Relaxed surfaces of Nb2B3Au (Cmcm)

Miller indices refer to the conventional cell with roughly a = 3.3 Å, b = 26.6 Å, c = 3.1 Å. A slab's termination, or an adsorbate's site, needn't be the most stable one. Unless it was free, the lattice is the bulk crystal's, which may come from another functional.

A (010) slab (2 Au, 6 B and 4 Nb atoms), relaxed in RPBE:
12
Lattice="3.1097 0 0 0 3.3107 0 0 0 26.589" pbc="T T F"
Au 2.332 0 7.364
Nb 0.777 1.655 9.264
B 2.332 0 10.126
B 0.777 0 10.988
Nb 2.332 1.655 11.934
B 0.777 0 12.844
B 2.332 0 13.745
Nb 0.777 1.655 14.655
B 2.332 0 15.601
B 0.777 0 16.463
Nb 2.332 1.655 17.325
Au 0.777 0 19.225

A (010) slab with H added as an adsorbate (8 Au, 24 B, 1 H and 16 Nb atoms), relaxed in RPBE with the first 24 atoms held:
49
Lattice="0 6.6214 0 -6.2194 -3.3107 0 0 0 26.589" pbc="T T F"
Au -3.887 0 6.114
Au -0.777 0 6.114
Au -3.887 3.311 6.114
Au -0.777 3.311 6.114
Nb -5.442 -1.655 8.014
Nb -5.442 1.655 8.014
Nb -2.332 1.655 8.014
Nb -2.332 4.966 8.014
B -3.887 0 8.876
B -0.777 0 8.876
B -3.887 3.311 8.876
B -0.777 3.311 8.876
B -5.442 0 9.738
B -2.332 0 9.738
B -5.442 3.311 9.738
B -2.332 3.311 9.738
Nb -3.887 -1.655 10.684
Nb -3.887 1.655 10.684
Nb -0.777 1.655 10.684
Nb -0.777 4.966 10.684
B -5.442 0 11.594
B -2.332 0 11.594
B -5.442 3.311 11.594
B -2.332 3.311 11.594
B -3.887 0 12.496
B -0.778 0 12.496
B -3.887 3.311 12.496
B -0.778 3.311 12.496
Nb -5.442 -1.655 13.41
Nb -5.442 1.655 13.403
Nb -2.334 1.655 13.404
Nb -2.331 4.966 13.404
B -3.885 0.003 14.356
B -0.779 -0.003 14.356
B -3.885 3.308 14.356
B -0.779 3.314 14.356
B -5.442 -0.008 15.213
B -2.332 0 15.22
B -5.442 3.319 15.213
B -2.332 3.311 15.22
Nb -3.875 -1.655 16.062
Nb -3.927 1.655 16.088
Nb -0.789 1.655 16.062
Nb -0.738 4.966 16.088
H -5.442 1.655 17.748
Au -5.442 -0.236 18.038
Au -2.332 0 17.966
Au -2.332 3.311 17.966
Au -5.442 3.546 18.038

A (010) slab with H added as an adsorbate (8 Au, 24 B, 1 H and 16 Nb atoms), relaxed in RPBE with the first 24 atoms held:
49
Lattice="0 6.6214 0 -6.2194 -3.3107 0 0 0 26.589" pbc="T T F"
Au -3.887 0 6.114
Au -0.777 0 6.114
Au -3.887 3.311 6.114
Au -0.777 3.311 6.114
Nb -5.442 -1.655 8.014
Nb -5.442 1.655 8.014
Nb -2.332 1.655 8.014
Nb -2.332 4.966 8.014
B -3.887 0 8.876
B -0.777 0 8.876
B -3.887 3.311 8.876
B -0.777 3.311 8.876
B -5.442 0 9.738
B -2.332 0 9.738
B -5.442 3.311 9.738
B -2.332 3.311 9.738
Nb -3.887 -1.655 10.684
Nb -3.887 1.655 10.684
Nb -0.777 1.655 10.684
Nb -0.777 4.966 10.684
B -5.442 0 11.594
B -2.332 0 11.594
B -5.442 3.311 11.594
B -2.332 3.311 11.594
B -3.887 0 12.495
B -0.778 0 12.495
B -3.887 3.311 12.496
B -0.777 3.311 12.495
Nb -5.442 -1.658 13.409
Nb -5.442 1.658 13.409
Nb -2.332 1.658 13.409
Nb -2.332 4.963 13.409
B -3.887 0 14.352
B -0.775 0 14.351
B -3.887 3.311 14.361
B -0.78 3.311 14.351
B -5.444 0 15.214
B -2.33 0 15.214
B -5.436 3.311 15.224
B -2.338 3.311 15.224
Nb -3.887 -1.642 16.071
Nb -3.887 1.642 16.071
Nb -0.777 1.655 16.072
Nb -0.777 4.966 16.072
Au -5.442 0 17.971
Au -2.333 0 17.971
Au -5.521 3.311 18.008
Au -2.253 3.311 18.008
H -3.887 3.311 18.745

A (010) slab with H added as an adsorbate (8 Au, 24 B, 1 H and 16 Nb atoms), relaxed in RPBE with the first 24 atoms held:
49
Lattice="0 6.6214 0 -6.2194 -3.3107 0 0 0 26.589" pbc="T T F"
Au -3.887 0 6.114
Au -0.777 0 6.114
Au -3.887 3.311 6.114
Au -0.777 3.311 6.114
Nb -5.442 -1.655 8.014
Nb -5.442 1.655 8.014
Nb -2.332 1.655 8.014
Nb -2.332 4.966 8.014
B -3.887 0 8.876
B -0.777 0 8.876
B -3.887 3.311 8.876
B -0.777 3.311 8.876
B -5.442 0 9.738
B -2.332 0 9.738
B -5.442 3.311 9.738
B -2.332 3.311 9.738
Nb -3.887 -1.655 10.684
Nb -3.887 1.655 10.684
Nb -0.777 1.655 10.684
Nb -0.777 4.966 10.684
B -5.442 0 11.594
B -2.332 0 11.594
B -5.442 3.311 11.594
B -2.332 3.311 11.594
B -3.887 0.001 12.493
B -0.777 0 12.493
B -3.887 3.31 12.493
B -0.777 3.311 12.493
Nb -5.441 -1.655 13.411
Nb -5.443 1.655 13.403
Nb -2.331 1.655 13.403
Nb -2.334 4.966 13.411
B -3.887 0.001 14.359
B -0.777 0 14.351
B -3.887 3.31 14.359
B -0.777 3.311 14.351
B -5.441 -0.004 15.213
B -2.333 -0.004 15.213
B -5.441 3.314 15.213
B -2.333 3.314 15.213
Nb -3.887 -1.655 16.115
Nb -3.887 1.655 16.057
Nb -0.802 1.655 16.069
Nb -0.753 4.966 16.069
Au -5.481 0.056 17.968
Au -2.293 0.056 17.968
Au -5.481 3.254 17.968
Au -2.293 3.254 17.968
H -3.887 -1.655 18.136
